Relaxed surfaces of Rh2MnSi (Fm-3m)

Miller indices refer to the conventional cell with roughly a = 5.9 Å. A slab's termination, or an adsorbate's site, needn't be the most stable one. Unless it was free, the lattice is the bulk crystal's, which may come from another functional.

A (110) slab (5 Mn, 10 Rh and 5 Si atoms, net moment 23.4 μB), relaxed in r2SCAN:
20
Lattice="4.2056 0 0 0 5.9476 0 0 0 22.7512" pbc="T T F"
Mn 0 0 6.909
Si 0 2.974 7.239
Rh 2.103 1.552 7.296
Rh 2.103 4.396 7.296
Si 2.103 0 9.181
Rh 0 1.465 9.288
Mn 2.103 2.974 9.325
Rh 0 4.483 9.288
Mn 0 0 11.376
Rh 2.103 1.469 11.376
Si 0 2.974 11.376
Rh 2.103 4.479 11.376
Mn 2.103 2.974 13.426
Rh 0 1.465 13.463
Rh 0 4.483 13.463
Si 2.103 0 13.57
Rh 2.103 1.552 15.456
Si 0 2.974 15.512
Rh 2.103 4.396 15.456
Mn 0 0 15.842

A (331) slab (16 Mn, 32 Rh and 16 Si atoms, net moment 74.4 μB), relaxed in r2SCAN:
64
Lattice="4.2056 0 0 0 18.3317 0 0 0 25.2558" pbc="T T F"
Mn 0 0.001 7.175
Rh 2.103 16.847 7.741
Rh 0 7.618 7.75
Si 0 15.427 7.948
Si 2.103 6.303 7.984
Mn 2.103 3.269 8.18
Rh 0 4.845 8.331
Mn 0 12.48 8.263
Rh 2.103 14.058 8.311
Rh 0 1.864 8.957
Rh 2.103 11.012 8.97
Si 2.103 0.525 9.135
Si 0 9.617 9.176
Rh 2.103 8.219 9.617
Rh 0 17.36 9.645
Mn 0 6.747 9.969
Mn 2.103 15.903 9.994
Rh 2.103 5.264 10.255
Rh 0 14.433 10.273
Si 0 3.835 10.513
Si 2.103 12.972 10.474
Rh 2.103 2.435 10.904
Rh 0 11.593 10.889
Mn 0 0.977 11.287
Mn 2.103 10.145 11.28
Rh 0 8.711 11.622
Rh 2.103 17.87 11.62
Si 2.103 7.222 11.92
Si 0 16.368 11.971
Rh 0 5.782 12.31
Rh 2.103 14.928 12.325
Mn 2.103 4.353 12.627
Mn 0 13.496 12.628
Rh 0 2.921 12.931
Rh 2.103 12.067 12.946
Si 2.103 1.482 13.285
Si 0 10.628 13.336
Rh 2.103 9.139 13.634
Rh 0 18.311 13.636
Mn 0 7.704 13.975
Mn 2.103 16.873 13.968
Rh 2.103 6.256 14.366
Rh 0 15.414 14.352
Si 2.103 14.014 14.742
Si 0 4.877 14.782
Rh 2.103 3.416 14.983
Rh 0 12.585 15.001
Mn 0 1.946 15.262
Mn 2.103 11.102 15.287
Rh 2.103 0.489 15.611
Rh 0 9.631 15.639
Si 2.103 8.232 16.079
Si 0 17.324 16.121
Rh 0 6.837 16.285
Rh 2.103 15.985 16.299
Rh 0 3.791 16.944
Rh 2.103 13.005 16.925
Mn 2.103 5.369 16.993
Mn 0 14.581 17.076
Si 2.103 2.423 17.308
Si 0 11.546 17.272
Rh 0 1.003 17.515
Rh 2.103 10.232 17.506
Mn 2.103 17.848 18.081

A (211) slab (9 Mn, 18 Rh and 9 Si atoms, net moment 41.7 μB), relaxed in r2SCAN:
36
Lattice="4.2056 0 0 0 10.3015 0 0 0 24.0524" pbc="T T F"
Mn 0 0.1 7.032
Rh 0 7.687 7.325
Rh 0 2.706 7.399
Si 0 5.174 7.431
Mn 2.103 6.892 8.243
Si 2.103 1.786 8.277
Rh 2.103 9.559 8.38
Rh 2.103 4.375 8.453
Si 0 8.619 9.513
Rh 0 0.88 9.595
Mn 0 3.457 9.688
Rh 0 6.033 9.671
Mn 2.103 0.007 10.77
Rh 2.103 2.576 10.847
Si 2.103 5.159 10.837
Rh 2.103 7.719 10.784
Si 0 1.717 12.026
Mn 0 6.868 12.026
Rh 0 9.433 11.965
Rh 0 4.302 12.087
Rh 2.103 0.857 13.205
Si 2.103 8.577 13.216
Mn 2.103 3.427 13.282
Rh 2.103 6.017 13.268
Rh 0 7.703 14.381
Mn 0 10.279 14.364
Rh 0 2.554 14.457
Si 0 5.116 14.54
Rh 2.103 9.361 15.599
Rh 2.103 4.177 15.672
Si 2.103 1.648 15.776
Mn 2.103 6.844 15.809
Si 0 8.561 16.622
Rh 0 0.728 16.653
Rh 0 6.049 16.728
Mn 0 3.334 17.021

A (210) slab (16 Mn, 32 Rh and 16 Si atoms, net moment 76.2 μB), relaxed in r2SCAN:
64
Lattice="5.9476 0 0 0 13.2992 0 0 0 24.9794" pbc="T T F"
Mn 0 13.264 7.095
Si 2.974 13.065 7.463
Rh 1.482 4.665 8.008
Rh 4.466 4.665 8.008
Rh 1.508 11.312 7.997
Rh 4.439 11.312 7.997
Mn 0 9.162 8.118
Mn 2.974 2.643 8.171
Si 0 2.837 8.583
Si 2.974 9.342 8.568
Rh 1.468 0.751 9.13
Rh 4.48 0.751 9.13
Rh 1.546 7.4 9.23
Rh 4.402 7.4 9.23
Mn 0 5.409 9.834
Si 2.974 5.396 9.751
Si 0 11.963 9.812
Mn 2.974 12.021 9.909
Rh 1.511 3.33 10.503
Rh 4.437 3.33 10.503
Rh 1.467 9.994 10.508
Rh 4.481 9.994 10.508
Si 2.974 1.353 11.128
Si 0 7.961 11.066
Mn 0 1.357 11.152
Mn 2.974 7.997 11.188
Rh 1.506 5.972 11.849
Rh 4.442 5.972 11.849
Rh 1.471 12.656 11.837
Rh 4.477 12.656 11.837
Si 0 4.007 12.482
Mn 2.974 3.984 12.49
Mn 0 10.645 12.49
Si 2.974 10.622 12.497
Rh 1.503 1.973 13.142
Rh 4.444 1.973 13.142
Rh 1.468 8.658 13.13
Rh 4.479 8.658 13.13
Mn 0 6.632 13.792
Mn 2.974 13.272 13.828
Si 2.974 6.668 13.913
Si 0 13.276 13.851
Rh 1.507 4.635 14.472
Rh 4.441 4.635 14.472
Rh 1.463 11.299 14.476
Rh 4.484 11.299 14.476
Mn 0 2.608 15.071
Mn 2.974 9.22 15.145
Si 2.974 2.666 15.167
Si 0 9.234 15.228
Rh 1.428 7.229 15.75
Rh 4.52 7.229 15.75
Rh 1.506 0.578 15.849
Rh 4.441 0.578 15.849
Si 0 5.287 16.411
Si 2.974 11.792 16.396
Mn 0 11.986 16.808
Mn 2.974 5.467 16.861
Rh 1.465 3.318 16.982
Rh 4.482 3.318 16.982
Rh 1.492 9.964 16.972
Rh 4.456 9.964 16.972
Si 0 1.564 17.516
Mn 2.974 1.365 17.885
